Relaxed structures from a DFT study of CH3 adsorbed on Mo(321)

They can include metastable forms and reference structures, such as a clean host or a free molecule. Learned potentials proposed many of the starting structures, and made any amorphous part.

A slab (CH3Mo66), relaxed in rev-vdW-DF2 with the first 30 atoms held:
70
Lattice="9.9571 0 0 -1.9914 11.1768 0 0 0 25" pbc="T T F"
Mo 0 0 6
Mo 7.966 1.863 6
Mo 5.974 3.726 6
Mo 3.983 5.588 6
Mo 1.991 7.451 6
Mo 0 9.314 6
Mo 2.987 0.532 6.841
Mo 0.996 2.395 6.841
Mo 8.961 4.258 6.841
Mo 6.97 6.121 6.841
Mo 4.978 7.983 6.841
Mo 2.987 9.846 6.841
Mo 5.974 1.065 7.683
Mo 3.983 2.927 7.683
Mo 1.991 4.79 7.683
Mo 0 6.653 7.683
Mo 7.966 8.516 7.683
Mo 5.974 10.379 7.683
Mo 8.961 1.597 8.525
Mo 6.97 3.46 8.525
Mo 4.978 5.322 8.525
Mo 2.987 7.185 8.525
Mo 0.996 9.048 8.525
Mo -0.996 10.911 8.525
Mo 3.983 0.266 9.366
Mo 1.991 2.129 9.366
Mo 0 3.992 9.366
Mo 7.966 5.854 9.366
Mo 5.974 7.717 9.366
Mo 3.983 9.58 9.366
Mo 6.993 0.79 10.223
Mo 5.001 2.652 10.221
Mo 3.01 4.511 10.217
Mo 1.018 6.379 10.213
Mo -0.974 8.241 10.217
Mo 6.992 10.105 10.218
Mo 0.033 1.299 11.063
Mo 8.006 3.167 11.075
Mo 6.013 5.028 11.072
Mo 4.022 6.891 11.069
Mo 2.037 8.758 11.062
Mo 0.037 10.621 11.071
Mo 3.019 1.845 11.907
Mo 1.023 3.702 11.9
Mo -0.956 5.571 11.902
Mo 7.007 7.429 11.901
Mo 5.022 9.293 11.91
Mo 3.033 11.164 11.91
Mo 8.002 0.522 12.775
Mo 6.012 2.377 12.784
Mo 4.002 4.223 12.782
Mo 2.022 6.109 12.764
Mo 0.026 7.965 12.774
Mo 8.003 9.842 12.776
Mo 0.994 1.076 13.524
Mo 8.944 2.968 13.479
Mo 6.937 4.821 13.486
Mo 4.946 6.666 13.48
Mo 2.966 8.533 13.486
Mo 0.996 10.349 13.457
Mo 3.935 1.535 14.242
Mo 1.958 3.478 14.24
Mo -0.008 5.304 14.223
Mo 7.934 7.158 14.219
Mo 5.967 9.022 14.217
Mo 3.957 10.898 14.227
C 2.009 1.734 15.731
H 1.224 0.929 15.779
H 2.906 1.252 16.213
H 1.664 2.494 16.468

A slab (CH3Mo66), relaxed in rev-vdW-DF2 with the first 30 atoms held:
70
Lattice="9.9571 0 0 -1.9914 11.1768 0 0 0 25" pbc="T T F"
Mo 0 0 6
Mo 7.966 1.863 6
Mo 5.974 3.726 6
Mo 3.983 5.588 6
Mo 1.991 7.451 6
Mo 0 9.314 6
Mo 2.987 0.532 6.841
Mo 0.996 2.395 6.841
Mo 8.961 4.258 6.841
Mo 6.97 6.121 6.841
Mo 4.978 7.983 6.841
Mo 2.987 9.846 6.841
Mo 5.974 1.065 7.683
Mo 3.983 2.927 7.683
Mo 1.991 4.79 7.683
Mo 0 6.653 7.683
Mo 7.966 8.516 7.683
Mo 5.974 10.379 7.683
Mo 8.961 1.597 8.525
Mo 6.97 3.46 8.525
Mo 4.978 5.322 8.525
Mo 2.987 7.185 8.525
Mo 0.996 9.048 8.525
Mo -0.996 10.911 8.525
Mo 3.983 0.266 9.366
Mo 1.991 2.129 9.366
Mo 0 3.992 9.366
Mo 7.966 5.854 9.366
Mo 5.974 7.717 9.366
Mo 3.983 9.58 9.366
Mo 6.993 0.792 10.219
Mo 4.995 2.652 10.221
Mo 3.004 4.517 10.216
Mo 1.015 6.387 10.214
Mo -0.973 8.246 10.217
Mo 6.992 10.108 10.216
Mo 0.039 1.31 11.069
Mo 7.997 3.167 11.067
Mo 6.014 5.027 11.069
Mo 4.019 6.89 11.067
Mo 2.031 8.756 11.071
Mo 0.043 10.622 11.071
Mo 3.008 1.858 11.917
Mo 1.002 3.729 11.861
Mo -0.96 5.575 11.903
Mo 7.005 7.432 11.903
Mo 5.016 9.295 11.907
Mo 3.028 11.157 11.904
Mo 7.989 0.517 12.776
Mo 5.984 2.368 12.789
Mo 3.99 4.236 12.771
Mo 2.007 6.083 12.774
Mo 0.02 7.965 12.774
Mo 7.991 9.833 12.766
Mo 0.978 1.106 13.465
Mo 8.959 2.965 13.47
Mo 6.936 4.821 13.477
Mo 4.945 6.668 13.473
Mo 2.958 8.539 13.48
Mo 0.972 10.415 13.483
Mo 0.008 5.276 14.225
Mo 7.931 7.165 14.218
Mo 5.957 9.017 14.219
Mo 3.964 10.883 14.236
Mo 3.978 1.548 14.27
Mo 2.012 3.443 14.309
C 3.112 2.75 16.123
H 3.979 2.076 16.384
H 3.452 3.752 16.449
H 2.287 2.405 16.77

A slab (CH3Mo66), relaxed in rev-vdW-DF2 with the first 30 atoms held:
70
Lattice="9.9571 0 0 -1.9914 11.1768 0 0 0 25" pbc="T T F"
Mo 0 0 6
Mo 7.966 1.863 6
Mo 5.974 3.726 6
Mo 3.983 5.588 6
Mo 1.991 7.451 6
Mo 0 9.314 6
Mo 2.987 0.532 6.841
Mo 0.996 2.395 6.841
Mo 8.961 4.258 6.841
Mo 6.97 6.121 6.841
Mo 4.978 7.983 6.841
Mo 2.987 9.846 6.841
Mo 5.974 1.065 7.683
Mo 3.983 2.927 7.683
Mo 1.991 4.79 7.683
Mo 0 6.653 7.683
Mo 7.966 8.516 7.683
Mo 5.974 10.379 7.683
Mo 8.961 1.597 8.525
Mo 6.97 3.46 8.525
Mo 4.978 5.322 8.525
Mo 2.987 7.185 8.525
Mo 0.996 9.048 8.525
Mo -0.996 10.911 8.525
Mo 3.983 0.266 9.366
Mo 1.991 2.129 9.366
Mo 0 3.992 9.366
Mo 7.966 5.854 9.366
Mo 5.974 7.717 9.366
Mo 3.983 9.58 9.366
Mo 6.994 0.787 10.216
Mo 5.002 2.651 10.214
Mo 3.008 4.514 10.214
Mo 1.016 6.381 10.224
Mo -0.976 8.24 10.219
Mo 6.995 10.101 10.219
Mo 0.04 1.304 11.07
Mo 8.006 3.165 11.067
Mo 6.011 5.037 11.069
Mo 4.02 6.894 11.075
Mo 2.021 8.762 11.055
Mo 0.043 10.613 11.074
Mo 3.028 1.838 11.904
Mo 1.033 3.699 11.903
Mo -0.962 5.562 11.904
Mo 7.003 7.436 11.92
Mo 5.014 9.291 11.901
Mo 3.025 11.155 11.909
Mo 8.004 0.505 12.773
Mo 6.011 2.387 12.767
Mo 4.009 4.251 12.77
Mo 2.007 6.105 12.752
Mo 0.034 7.97 12.779
Mo 8.018 9.848 12.775
Mo 0.971 1.091 13.488
Mo 8.937 2.938 13.485
Mo 6.949 4.819 13.484
Mo 4.955 6.646 13.527
Mo 2.979 8.541 13.508
Mo 0.993 10.394 13.492
Mo 3.967 1.583 14.228
Mo 1.973 3.431 14.218
Mo -0.021 5.291 14.215
Mo 7.963 7.168 14.222
Mo 5.912 9.013 14.222
Mo 3.952 10.982 14.229
C 4.204 7.658 15.443
H 3.155 7.98 15.689
H 4.281 6.626 15.851
H 4.859 8.289 16.105
